Relaxed structures: Cmcm ZrSi(001) on P6/mmm BaAg5(11-21)

3 cells of ZrSi(001) on 1 of BaAg5(11-21), with [3-10] along [1-213]; the film is strained by +1.6% and −4.4% in the plane and +2.1% along its normal. The learned potential PET-MAD placed the film on the substrate, for up to three pairs of terminations. DFT then relaxed up to 6 Å on each side of the interface, with the rest of the substrate held and the rest of the film rigid, and the same atoms of each slab alone.

The interface (25 Ag, 5 Ba, 21 Si and 21 Zr atoms), relaxed in r2SCAN+rVV10:
72
Lattice="7.3856 0 0 -0.4945 7.369 0 0 0 38.4" pbc="T T F"
Ba 5.581 1.683 7.207
Ag 0.673 4.143 7.373
Ag 2.801 6.421 7.375
Ag 1.939 1.661 7.453
Ag 5.361 5.323 7.452
Ag 0.287 6.636 8.583
Ag 3.078 0.578 9.803
Ag 0.469 1.773 9.829
Ba 2.823 4.265 9.821
Ag 6.521 4.26 9.806
Ag 5.154 6.783 9.828
Ag 5.317 1.931 11.007
Ag 2.792 1.994 12.252
Ag 0.247 3.222 12.252
Ag 5.089 4.45 12.252
Ba 0 6.907 12.252
Ag 3.693 6.907 12.252
Ag 2.539 4.529 13.468
Ag 1.289 2.127 14.619
Ag -0.047 4.617 14.632
Ag 2.251 7.054 14.671
Ba 5.008 2.159 14.787
Ag 4.804 5.86 14.764
Ag -0.312 7.095 15.933
Ag 2.458 1.144 17.038
Ag -0.107 2.183 17.071
Ba 2.173 4.716 17.11
Ag 6.05 4.746 17.182
Ag 4.469 7.125 17.378
Ag 4.802 2.498 18.33
Si 5.723 0.586 19.711
Si 0.297 5.679 19.67
Zr 2.846 0.337 19.761
Zr 0.136 2.805 19.835
Si 2.877 3.146 19.753
Zr 4.918 5.202 19.827
Zr 2.174 4.941 21.65
Zr 0.06 0.023 21.69
Si 1.958 2.04 21.656
Zr 4.81 2.466 21.654
Si 6.746 4.556 21.651
Si 4.095 6.991 21.651
Zr 2.781 0.307 23.579
Si 5.619 0.722 23.574
Zr 0.153 2.765 23.571
Si 2.997 3.174 23.565
Zr 4.911 5.222 23.562
Si 0.376 5.629 23.581
Zr 0.049 0.025 25.467
Si 1.964 2.063 25.466
Zr 4.808 2.481 25.467
Si 6.723 4.519 25.466
Zr 2.181 4.937 25.467
Si 4.097 6.976 25.466
Zr 2.782 0.307 27.359
Si 5.638 0.732 27.364
Zr 0.155 2.764 27.359
Si 3.011 3.189 27.364
Zr 4.914 5.22 27.359
Si 0.384 5.645 27.364
Zr 0.059 0.03 29.289
Si 1.976 2.081 29.26
Zr 4.818 2.487 29.289
Si 6.734 4.537 29.26
Zr 2.192 4.943 29.289
Si 4.108 6.993 29.26
Zr 2.77 0.297 31.051
Zr 0.143 2.753 31.051
Zr 4.902 5.209 31.051
Si 5.537 0.624 31.238
Si 2.91 3.08 31.238
Si 0.284 5.537 31.238

The strained slab of Cmcm ZrSi(001) alone (21 Si and 21 Zr atoms), relaxed in r2SCAN+rVV10:
42
Lattice="7.3856 0 0 -0.4945 7.369 0 0 0 25.6" pbc="T T F"
Si 5.524 0.637 7.026
Si 2.898 3.094 7.026
Si 0.271 5.55 7.026
Zr 2.754 0.308 7.226
Zr 0.128 2.764 7.226
Zr 4.887 5.22 7.226
Zr 0.015 0.012 8.985
Si 1.939 2.068 9.003
Zr 4.774 2.468 8.985
Si 6.698 4.525 9.003
Zr 2.147 4.924 8.985
Si 4.071 6.981 9.003
Zr 2.748 0.3 10.899
Si 5.599 0.719 10.909
Zr 0.121 2.756 10.899
Si 2.972 3.175 10.909
Zr 4.88 5.213 10.899
Si 0.345 5.632 10.909
Zr 0.015 0.016 12.801
Si 1.931 2.055 12.8
Zr 4.774 2.472 12.801
Si 6.69 4.511 12.8
Zr 2.148 4.929 12.801
Si 4.063 6.967 12.8
Zr 2.749 0.299 14.693
Si 5.605 0.724 14.698
Zr 0.122 2.755 14.693
Si 2.978 3.18 14.698
Zr 4.881 5.211 14.693
Si 0.351 5.636 14.698
Zr 0.026 0.022 16.623
Si 1.942 2.072 16.594
Zr 4.785 2.478 16.623
Si 6.701 4.528 16.594
Zr 2.158 4.934 16.623
Si 4.075 6.985 16.594
Zr 2.737 0.288 18.385
Zr 0.11 2.744 18.385
Zr 4.869 5.201 18.385
Si 5.504 0.616 18.572
Si 2.877 3.072 18.572
Si 0.251 5.528 18.572

The interface (25 Ag, 5 Ba, 21 Si and 21 Zr atoms), relaxed in r2SCAN+rVV10:
72
Lattice="7.3856 0 0 -0.4945 7.369 0 0 0 38.4" pbc="T T F"
Ag 0.404 6.526 7.003
Ba 2.898 4.193 7.597
Ag 3.088 0.506 7.935
Ag 0.523 1.746 7.886
Ag 6.59 4.251 7.936
Ag 5.182 6.731 7.884
Ag 5.353 1.898 9.04
Ag 2.847 2.029 10.303
Ag 0.277 3.178 10.323
Ag 5.06 4.393 10.305
Ba 0.038 6.87 10.32
Ag 3.739 6.88 10.325
Ag 2.535 4.533 11.516
Ag 1.396 2.148 12.748
Ba 5.089 2.148 12.748
Ag 0 4.604 12.748
Ag 4.841 5.833 12.748
Ag 2.297 7.061 12.748
Ag -0.25 7.143 13.923
Ag 2.616 1.204 15.108
Ag -0.057 2.244 15.177
Ba 2.448 4.644 15.17
Ag 6.024 4.793 15.172
Ag 4.652 7.324 15.353
Ag 4.845 2.715 16.606
Ba 0.065 6.783 17.335
Ag 3.604 0.538 17.613
Ag 4.494 5.426 17.641
Ag -0.092 3.212 17.683
Ag 2.679 3.422 18.434
Si 0.741 4.233 19.845
Si 3.497 1.563 19.902
Zr 5.363 3.737 19.938
Si 5.554 6.621 19.902
Zr 0.636 1.377 20.041
Zr 2.787 6.15 19.988
Si 2.435 0.573 21.823
Si 7.166 3.073 21.823
Zr 2.633 3.433 21.808
Si 4.594 5.494 21.826
Zr 0.022 5.922 21.826
Zr 5.28 0.999 21.859
Zr 0.618 1.29 23.738
Si 3.461 1.702 23.739
Zr 5.377 3.742 23.747
Si 0.842 4.158 23.734
Zr 2.76 6.197 23.733
Si 5.601 6.605 23.75
Si 2.432 0.584 25.633
Zr 5.275 1.002 25.634
Si -0.195 3.04 25.633
Zr 2.648 3.458 25.634
Si 4.564 5.496 25.633
Zr 0.022 5.914 25.634
Zr 0.622 1.284 27.526
Si 3.479 1.709 27.531
Zr 5.381 3.741 27.526
Si 0.852 4.165 27.531
Zr 2.755 6.197 27.526
Si 5.611 6.622 27.531
Si 2.443 0.601 29.426
Si -0.184 3.057 29.426
Si 4.575 5.514 29.426
Zr 5.286 1.007 29.456
Zr 2.659 3.463 29.456
Zr 0.032 5.92 29.456
Zr 0.611 1.274 31.218
Zr 5.37 3.73 31.218
Zr 2.743 6.186 31.218
Si 3.378 1.601 31.405
Si 0.751 4.058 31.405
Si 5.51 6.514 31.405
